Relaxed structures from a DFT study of a free-standing (001) film of 6 cation layers cut from tetragonal (P42/nmc) HfO2; indexed on a 3.6 × 3.6 × 5.2 Å cell, with 1 NH3 taken up on each face per 25 Å² cell

They can include metastable forms, forms that only their symmetry keeps from distorting, and reference structures, such as a clean host or a free molecule. Many lattices were held, and may come from another functional. Learned potentials proposed many of the starting structures, and made any amorphous part.

A film (6 H, 12 Hf, 2 N and 24 O atoms), relaxed in r2SCAN+rVV10:
44
Lattice="5.0421 0 0 0 5.0421 0 0 0 33.1" pbc="T T F"
H 3.511 0.521 7.004
H 5.011 0.718 7.691
N 4.017 0.93 7.781
H 3.89 1.946 7.777
O 4.338 3.533 8.919
O 1.601 1.089 9.073
Hf 3.179 4.981 9.745
Hf 0.526 2.441 10.093
O 1.945 3.734 10.715
O 4.086 1.261 10.94
O 4.398 3.791 11.567
O 1.478 1.443 11.77
Hf 2.882 2.753 12.467
Hf 0.219 0.206 12.729
O 1.588 3.899 13.541
O 3.854 1.38 13.611
O 4.046 3.904 14.188
O 1.289 1.248 14.321
Hf 2.613 5.037 15.203
Hf 0.071 2.531 15.266
O 4.03 1.105 16.139
O 1.323 3.824 16.282
O 1.466 1.278 16.833
O 3.821 3.7 16.882
Hf 0.086 0.084 17.714
Hf 2.465 2.628 17.985
O 3.872 1.321 18.671
O 0.944 3.683 18.946
O 1.263 1.163 19.438
O 3.365 3.59 19.7
Hf 4.827 2.275 20.347
Hf 2.078 4.791 20.688
O 3.566 1.024 21.272
O 0.576 3.718 21.592
O 0.938 1.221 22.137
O 2.995 3.873 22.465
Hf 4.442 0.1 23.017
Hf 1.752 2.609 23.364
O 3.372 1.474 23.995
O 0.605 4.05 24.218
H 1.06 0.575 25.318
N 0.956 1.596 25.328
H 5.013 1.829 25.443
H 1.49 1.986 26.096

A film (6 H, 12 Hf, 2 N and 24 O atoms), relaxed in r2SCAN+rVV10:
44
Lattice="5.0421 0 0 0 5.0421 0 0 0 31.8" pbc="T T F"
H 3.929 4.953 7.016
H 2.996 1.166 7.471
N 3.681 0.498 7.803
H 0.449 4.066 8.222
O 1.165 4.769 8.177
O 4.3 3.067 8.7
Hf 0.13 1.323 9.157
Hf 2.777 4.154 9.422
O 1.753 2.411 9.666
O 3.838 0.673 10.521
O 1.251 0.168 10.77
O 3.411 3.403 11.345
Hf 2.329 1.723 11.694
Hf 4.842 4.578 12.153
O 0.875 2.878 12.442
O 3.734 1.099 13.13
O 1.287 0.579 13.393
O 4.147 3.815 14.017
Hf 0.202 2.134 14.353
Hf 2.724 5.004 14.797
O 1.626 3.322 15.123
O 3.815 1.521 15.773
O 1.223 1.004 16.027
O 3.411 4.245 16.677
Hf 2.314 2.563 17.003
Hf 4.836 0.391 17.447
O 0.891 3.752 17.783
O 3.751 1.945 18.408
O 1.303 1.426 18.67
O 4.164 4.688 19.358
Hf 0.196 2.988 19.648
Hf 2.709 0.801 20.106
O 1.627 4.163 20.455
O 3.788 2.356 21.03
O 1.2 1.851 21.279
O 3.286 0.113 22.134
Hf 2.262 3.412 22.379
Hf 4.909 1.201 22.643
O 0.739 4.499 23.101
O 3.874 2.797 23.623
H 4.59 3.5 23.578
N 1.358 2.026 23.996
H 2.043 1.358 24.329
H 1.11 2.613 24.784
